Relaxed structures: AlSeO4F

One point defect at a time was put into AlSeO4F: O vacancy (site 1 of 4); Al vacancy (site 1 of 2); Al-on-Se antisite. The perfect cell has 28 atoms. Its lattice was held, and the atoms relaxed.

AlSeO4F (P-1), relaxed in r2SCAN:
{"group": "P-1", "cell": {"a": 5.198, "b": 5.245, "c": 6.934, "alpha": 105.94, "beta": 106.55, "gamma": 100.05}, "sites": [["Al", "1a", 0, 0, 0], ["Al", "1b", 0, 0, 0.5], ["F", "2i", 0.084, 0.9549, 0.7583], ["O", "2i", 0.1006, 0.6758, 0.3866], ["O", "2i", 0.2724, 0.8172, 0.0863], ["O", "2i", 0.2912, 0.3329, 0.1315], ["O", "2i", 0.3612, 0.2222, 0.5644], ["Se", "2i", 0.3223, 0.6545, 0.2591]]}

AlSeO4F (P-1), relaxed in PBEsol:
{"group": "P-1", "cell": {"a": 5.215, "b": 5.258, "c": 6.964, "alpha": 106.11, "beta": 106.7, "gamma": 100.0}, "sites": [["Al", "1a", 0, 0, 0], ["Al", "1b", 0, 0, 0.5], ["F", "2i", 0.0858, 0.9557, 0.7589], ["O", "2i", 0.0967, 0.6737, 0.386], ["O", "2i", 0.2707, 0.8145, 0.0841], ["O", "2i", 0.2939, 0.3313, 0.1341], ["O", "2i", 0.3614, 0.2196, 0.5615], ["Se", "2i", 0.3208, 0.6546, 0.2597]]}

AlSeO4F (P-1), relaxed in r2SCAN+D3(BJ):
{"group": "P-1", "cell": {"a": 5.167, "b": 5.225, "c": 6.911, "alpha": 105.87, "beta": 106.51, "gamma": 100.1}, "sites": [["Al", "1a", 0, 0, 0], ["Al", "1b", 0, 0, 0.5], ["F", "2i", 0.087, 0.9558, 0.7591], ["O", "2i", 0.0972, 0.6728, 0.3857], ["O", "2i", 0.2714, 0.8138, 0.0848], ["O", "2i", 0.2951, 0.3309, 0.1334], ["O", "2i", 0.3614, 0.2208, 0.5612], ["Se", "2i", 0.3221, 0.6527, 0.2597]]}

A neutral O vacancy (site 1 of 4) in AlSeO4F (P-1), 28-atom cell, relaxed in r2SCAN:
27
Lattice="-4.3333 -5.1225 -0.0222 3.1837 -2.3291 6.2457 -2.8785 2.8951 6.2407" pbc="T T T"
O -3.345 -3.746 0.698
F -0.921 -0.347 1.478
O -2.497 -2.209 2.598
Al -1.055 -1.212 3.068
O -3.851 -5.236 3.526
O -2.079 0.251 3.746
O -1.285 -4.733 3.89
Se -3.448 0.104 4.635
Se -2.719 -4.992 4.672
F -1.057 -1.966 4.723
O -3.089 -3.627 5.479
O 1.751 -1.149 5.708
O -3.308 -1.047 5.794
Al -1.919 -2.312 6.272
O -1.492 1.652 6.681
O -0.653 -3.533 6.755
O -0.947 -0.921 7.132
F -2.909 -2.584 7.811
Se -1.353 0.493 7.833
Se -0.68 -4.786 7.9
O -2.724 0.328 8.714
O -4.435 -4.335 8.838
Al -3.165 -3.148 9.466
O -1.465 -2.578 9.807
F -3.087 -4.246 10.867
O -0.664 -0.797 11.557
Al -4.003 -4.542 12.444

A neutral O vacancy (site 1 of 4) in AlSeO4F (P-1), 28-atom cell, relaxed in PBEsol:
27
Lattice="-4.3497 -5.138 -0.0061 3.1841 -2.3459 6.2592 -2.8953 2.8892 6.2526" pbc="T T T"
O -3.352 -3.769 0.725
F -0.936 -0.347 1.481
O -2.516 -2.213 2.624
Al -1.063 -1.219 3.079
O -3.862 -5.264 3.53
O -2.075 0.254 3.763
O -1.282 -4.741 3.912
Se -3.458 0.093 4.65
Se -2.729 -5.012 4.691
F -1.058 -1.974 4.742
O -3.12 -3.63 5.483
O 1.749 -1.153 5.733
O -3.324 -1.056 5.829
Al -1.934 -2.333 6.29
O -1.508 1.634 6.682
O -0.667 -3.563 6.756
O -0.955 -0.955 7.17
F -2.936 -2.626 7.833
Se -0.701 -4.807 7.927
Se -1.38 0.477 7.854
O -2.767 0.301 8.729
O -4.477 -4.366 8.893
Al -3.191 -3.18 9.5
O -1.474 -2.621 9.818
F -3.108 -4.281 10.907
O -0.694 -0.812 11.574
Al -4.037 -4.579 12.488

A neutral O vacancy (site 1 of 4) in AlSeO4F (P-1), 28-atom cell, relaxed in r2SCAN+D3(BJ):
27
Lattice="-4.3043 -5.0994 -0.0236 3.1645 -2.3185 6.2264 -2.8648 2.8885 6.2257" pbc="T T T"
O -3.31 -3.743 0.719
F -0.931 -0.353 1.467
O -2.504 -2.194 2.621
Al -1.049 -1.207 3.059
O -3.811 -5.221 3.491
O -2.049 0.27 3.741
O -1.26 -4.699 3.881
Se -3.425 0.121 4.616
Se -2.699 -4.959 4.652
F -1.036 -1.952 4.715
O -3.089 -3.593 5.444
O 1.742 -1.127 5.703
O -3.292 -1.025 5.779
Al -7.142 -2.198 6.183
Al -1.912 -2.3 6.252
O -0.659 -3.532 6.731
O -1.482 1.639 6.66
O -0.93 -0.928 7.118
F -2.911 -2.57 7.778
Se -1.348 0.484 7.815
Se -0.69 -4.774 7.886
O -2.725 0.315 8.684
O -4.411 -4.32 8.83
Al -3.143 -3.128 9.437
O -1.447 -2.551 9.755
F -3.05 -4.215 10.844
O -0.673 -0.772 11.513

A neutral Al vacancy (site 1 of 2) in AlSeO4F (P-1), 28-atom cell, spin-polarized, relaxed in r2SCAN:
{"group": "P-1", "cell": {"a": 6.71, "b": 7.387, "c": 7.457, "alpha": 65.24, "beta": 87.14, "gamma": 87.68}, "sites": [["Al", "1h", 0.5, 0.5, 0.5], ["Al", "2i", 0.2567, 0.7435, 0.7537], ["F", "2i", 0.1417, 0.9269, 0.8031], ["F", "2i", 0.3738, 0.5522, 0.6923], ["O", "2i", 0.0056, 0.6167, 0.7878], ["O", "2i", 0.0326, 0.7684, 0.1767], ["O", "2i", 0.1998, 0.8935, 0.4823], ["O", "2i", 0.2488, 0.4689, 0.4176], ["O", "2i", 0.252, 0.0171, 0.0847], ["O", "2i", 0.314, 0.5852, 0.0243], ["O", "2i", 0.4763, 0.1556, 0.2796], ["O", "2i", 0.4805, 0.2301, 0.6745], ["Se", "2i", 0.147, 0.5525, 0.2014], ["Se", "2i", 0.3636, 0.956, 0.2982]]}

A neutral Al vacancy (site 1 of 2) in AlSeO4F (P-1), 28-atom cell, spin-polarized, relaxed in PBEsol:
{"group": "P-1", "cell": {"a": 6.732, "b": 7.404, "c": 7.472, "alpha": 65.27, "beta": 87.39, "gamma": 87.89}, "sites": [["Al", "1h", 0.5, 0.5, 0.5], ["Al", "2i", 0.2594, 0.7433, 0.7528], ["F", "2i", 0.1415, 0.9275, 0.7981], ["F", "2i", 0.3758, 0.5494, 0.6952], ["O", "2i", 0.0061, 0.617, 0.7879], ["O", "2i", 0.0237, 0.7711, 0.1696], ["O", "2i", 0.2004, 0.8906, 0.4823], ["O", "2i", 0.2465, 0.4794, 0.4154], ["O", "2i", 0.2544, 0.0022, 0.0874], ["O", "2i", 0.3149, 0.5867, 0.0238], ["O", "2i", 0.4697, 0.2294, 0.6673], ["O", "2i", 0.4738, 0.1578, 0.2779], ["Se", "2i", 0.1446, 0.5569, 0.1982], ["Se", "2i", 0.3659, 0.9534, 0.2984]]}

A neutral Al vacancy (site 1 of 2) in AlSeO4F (P-1), 28-atom cell, spin-polarized, relaxed in r2SCAN+D3(BJ):
{"group": "P-1", "cell": {"a": 6.673, "b": 7.359, "c": 7.437, "alpha": 65.15, "beta": 87.06, "gamma": 87.73}, "sites": [["Al", "1h", 0.5, 0.5, 0.5], ["Al", "2i", 0.2565, 0.7443, 0.7542], ["F", "2i", 0.1456, 0.9307, 0.803], ["F", "2i", 0.3712, 0.5516, 0.6922], ["O", "2i", 0.0034, 0.6204, 0.7903], ["O", "2i", 0.0326, 0.7655, 0.1801], ["O", "2i", 0.196, 0.8937, 0.4824], ["O", "2i", 0.2487, 0.4626, 0.42], ["O", "2i", 0.249, 0.0234, 0.0824], ["O", "2i", 0.3164, 0.5861, 0.0246], ["O", "2i", 0.4745, 0.1566, 0.2819], ["O", "2i", 0.485, 0.2295, 0.6783], ["Se", "2i", 0.1477, 0.5501, 0.2025], ["Se", "2i", 0.3605, 0.9576, 0.2975]]}

A neutral Al-on-Se antisite in AlSeO4F (P-1), 28-atom cell, spin-polarized, relaxed in r2SCAN:
28
Lattice="-4.3333 -5.1225 -0.0222 3.1837 -2.3291 6.2457 -2.8785 2.8951 6.2407" pbc="T T T"
O -3.287 -3.848 0.627
F -0.911 -0.328 1.514
O -2.353 -2.224 2.776
Al -0.945 -1.112 3.184
O -3.743 -5.245 3.487
O -2.08 0.288 3.767
O -1.153 -4.854 3.855
Se -2.585 -5.01 4.631
Se -3.493 0.137 4.596
F -0.971 -1.863 4.832
O -3.039 -3.617 5.344
O -2.519 -6.238 5.724
O -3.396 -1.08 5.686
Al -2.876 2.84 6.19
Al -2.038 -2.285 6.255
O -1.508 1.637 6.721
O -0.85 -3.531 6.808
O -1.052 -0.938 7.159
F -3.098 -2.513 7.73
Al -0.438 -4.805 7.869
Se -1.442 0.466 7.875
O -1.989 -4.684 8.599
O -2.858 0.324 8.704
O -0.289 0.769 8.979
Al -3.042 -3.384 9.315
O -1.501 -2.386 9.76
F -3.099 -4.306 10.876
O -0.702 -0.824 11.644

A neutral Al-on-Se antisite in AlSeO4F (P-1), 28-atom cell, spin-polarized, relaxed in PBEsol:
28
Lattice="-4.3497 -5.138 -0.0061 3.1841 -2.3459 6.2592 -2.8953 2.8892 6.2526" pbc="T T T"
O -3.36 -3.858 0.629
F -0.911 -0.357 1.515
O -2.38 -2.197 2.791
Al -0.976 -1.159 3.184
O -3.784 -5.272 3.513
O -2.066 0.297 3.792
O -1.174 -4.862 3.899
Se -3.501 0.127 4.597
Se -2.619 -5.063 4.665
F -0.987 -1.909 4.859
O -3.058 -3.678 5.432
O 1.776 -1.181 5.745
O -3.45 -1.113 5.685
Al -2.871 2.835 6.205
Al -2.087 -2.277 6.27
O -1.501 1.61 6.704
O -0.892 -3.524 6.883
O -1.055 -0.967 7.159
F -3.144 -2.495 7.76
Al -0.388 -4.855 7.89
Se -1.444 0.451 7.882
O -1.956 -4.629 8.63
O -2.843 0.288 8.743
O -0.248 0.733 8.969
Al -3.082 -3.367 9.355
O -1.53 -2.38 9.768
F -3.115 -4.346 10.888
O -0.719 -0.85 11.672

A neutral Al-on-Se antisite in AlSeO4F (P-1), 28-atom cell, spin-polarized, relaxed in r2SCAN+D3(BJ):
28
Lattice="-4.3043 -5.0994 -0.0236 3.1645 -2.3185 6.2264 -2.8648 2.8885 6.2257" pbc="T T T"
O -3.245 -3.849 0.644
F -0.924 -0.33 1.502
O -2.351 -2.21 2.793
Al -0.936 -1.094 3.177
O -3.705 -5.204 3.45
O -1.12 -4.818 3.849
O -2.048 0.314 3.766
Se -2.56 -4.97 4.609
Se -3.466 0.152 4.583
F -0.945 -1.836 4.826
O -3.029 -3.576 5.311
O -2.506 -6.193 5.705
O -3.359 -1.041 5.696
Al -2.015 -2.274 6.24
O -1.518 1.604 6.684
O -0.84 -3.535 6.776
O -1.025 -0.953 7.172
F -3.089 -2.504 7.703
Al -0.448 -4.795 7.857
Se -1.444 0.456 7.859
O -2.015 -4.695 8.553
O -2.864 0.319 8.682
O -0.315 0.788 8.977
Al -3.024 -3.371 9.285
O -1.464 -2.407 9.706
F -3.068 -4.277 10.852
O -0.731 -0.793 11.582
Al 0.293 0.517 12.399
